Relaxed structures from a DFT study of one Hf atom on free-standing monolayer 1H-TaS2 with one Ta vacancy

They can include metastable forms and reference structures, such as a clean host or a free molecule. Learned potentials proposed many of the starting structures, and made any amorphous part.

A slab (HfS32Ta15, net moment 2 μB), relaxed in rev-vdW-DF2:
48
Lattice="13.3021 0 0 -6.6511 11.52 0 0 0 17" pbc="T T F"
S 4.776 10.441 6.223
S 8.331 4.819 6.447
S 6.633 1.906 6.479
S 10.008 1.95 6.482
S 1.657 4.731 6.536
S -1.651 4.822 6.526
S 4.957 4.793 6.476
S 3.306 7.623 6.466
S -3.308 7.683 6.535
S 6.688 7.701 6.492
S -1.729 10.599 6.544
S 1.598 10.577 6.462
S -0.034 7.659 6.563
S 3.231 1.865 6.696
S -0.037 1.792 6.769
S -5.13 10.604 6.774
Ta 3.437 11.44 7.95
Ta 8.286 2.923 8.015
Ta 6.661 5.713 8.015
Ta 1.711 8.675 8.028
Ta 4.964 8.762 7.964
Ta -1.626 2.912 8.069
Ta 5.044 2.916 8.065
Ta 0.041 5.71 8.111
Ta 9.947 5.735 8.066
Ta 3.298 5.752 8.055
Ta -4.942 8.671 8.075
Ta -1.692 8.705 8.114
Ta -0.014 11.499 8.054
Ta 1.577 2.925 8.2
Ta -3.339 11.419 8.208
S 9.975 1.888 9.537
S 6.621 7.697 9.54
S 5.006 10.573 9.547
S 6.704 1.921 9.613
S 5.005 4.847 9.617
S 8.302 4.8 9.619
S -3.292 7.63 9.65
S 0.024 7.691 9.597
S 3.375 7.702 9.566
S 1.71 10.597 9.565
S 3.454 1.995 9.744
S -1.687 4.853 9.654
S 1.71 4.878 9.72
S -1.57 10.569 9.719
S -0.125 2.195 9.971
S -4.808 10.312 9.988
Hf 1.633 0.947 10.777

A slab (HfS32Ta15, net moment 2 μB), relaxed in rev-vdW-DF2:
48
Lattice="13.3021 0 0 -6.6511 11.52 0 0 0 17" pbc="T T F"
S 6.653 1.903 6.93
S -0.004 1.999 6.942
S -1.659 4.827 6.911
S 1.648 4.834 6.92
S 4.974 4.808 6.938
S 8.33 4.807 6.93
S -3.299 7.676 6.914
S 0 7.68 6.902
S 3.29 7.675 6.919
S -4.927 10.525 6.941
S -1.646 10.538 6.915
S 1.64 10.543 6.911
S 4.917 10.525 6.941
S 3.307 1.913 6.961
S 9.992 1.912 6.957
S 6.648 7.7 6.961
Hf 13.298 0.002 8.503
Ta 5.038 2.894 8.5
Ta 8.271 2.905 8.5
Ta -1.693 2.975 8.501
Ta 1.682 2.968 8.501
Ta 6.664 5.71 8.5
Ta -3.301 5.776 8.5
Ta -0.013 5.809 8.5
Ta 3.31 5.769 8.5
Ta -4.92 8.576 8.5
Ta -1.622 8.615 8.5
Ta 1.614 8.626 8.5
Ta 4.922 8.579 8.5
Ta -3.236 11.493 8.5
Ta -0.002 11.493 8.5
Ta 3.228 11.499 8.5
S 3.307 1.912 10.039
S 9.991 1.911 10.044
S 6.648 7.7 10.04
S 6.653 1.903 10.07
S -0.004 2 10.061
S -1.659 4.828 10.09
S 1.649 4.834 10.081
S 4.974 4.808 10.063
S 8.33 4.807 10.07
S -3.299 7.676 10.086
S 0 7.68 10.098
S 3.29 7.675 10.081
S -4.926 10.524 10.061
S -1.646 10.538 10.085
S 1.64 10.543 10.089
S 4.916 10.524 10.061

A slab (HfS32Ta15, net moment 2 μB), relaxed in rev-vdW-DF2:
48
Lattice="13.3021 0 0 -6.6511 11.52 0 0 0 17" pbc="T T F"
S 6.655 1.899 6.417
S -1.672 4.819 6.431
S 1.677 4.805 6.416
S 4.974 4.812 6.415
S 8.317 4.801 6.4
S -3.312 7.668 6.436
S 3.313 7.671 6.43
S -1.656 10.581 6.41
S 1.649 10.572 6.417
S 3.313 1.91 6.468
S 9.988 1.907 6.466
S -0.007 7.672 6.46
S 6.649 7.701 6.468
S -0.009 1.894 6.649
S 5.013 10.583 6.635
S -5.029 10.58 6.654
Ta -1.673 2.933 7.997
Ta 1.658 2.934 7.989
Ta 5.055 2.912 7.984
Ta 8.252 2.922 7.987
Ta 0.02 5.742 8.001
Ta 6.659 5.688 7.984
Ta 9.948 5.738 7.994
Ta 3.323 5.755 7.996
Ta -4.933 8.622 7.998
Ta 4.93 8.633 7.989
Ta -1.674 8.696 8.003
Ta 1.668 8.672 8.003
Ta -3.281 11.474 7.996
Ta 0 11.502 7.999
Ta 3.276 11.478 7.997
S 3.32 1.917 9.523
S 9.977 1.913 9.53
S -0.007 7.672 9.535
S 6.647 7.69 9.522
S 6.652 1.91 9.57
S -1.677 4.848 9.571
S 1.681 4.831 9.585
S 4.982 4.807 9.568
S 8.308 4.798 9.582
S -3.288 7.644 9.569
S 3.292 7.652 9.572
S -1.627 10.565 9.598
S 1.621 10.559 9.592
S -0.004 2.188 9.816
S -4.752 10.42 9.834
S 4.753 10.425 9.824
Hf 0 -0.001 10.6
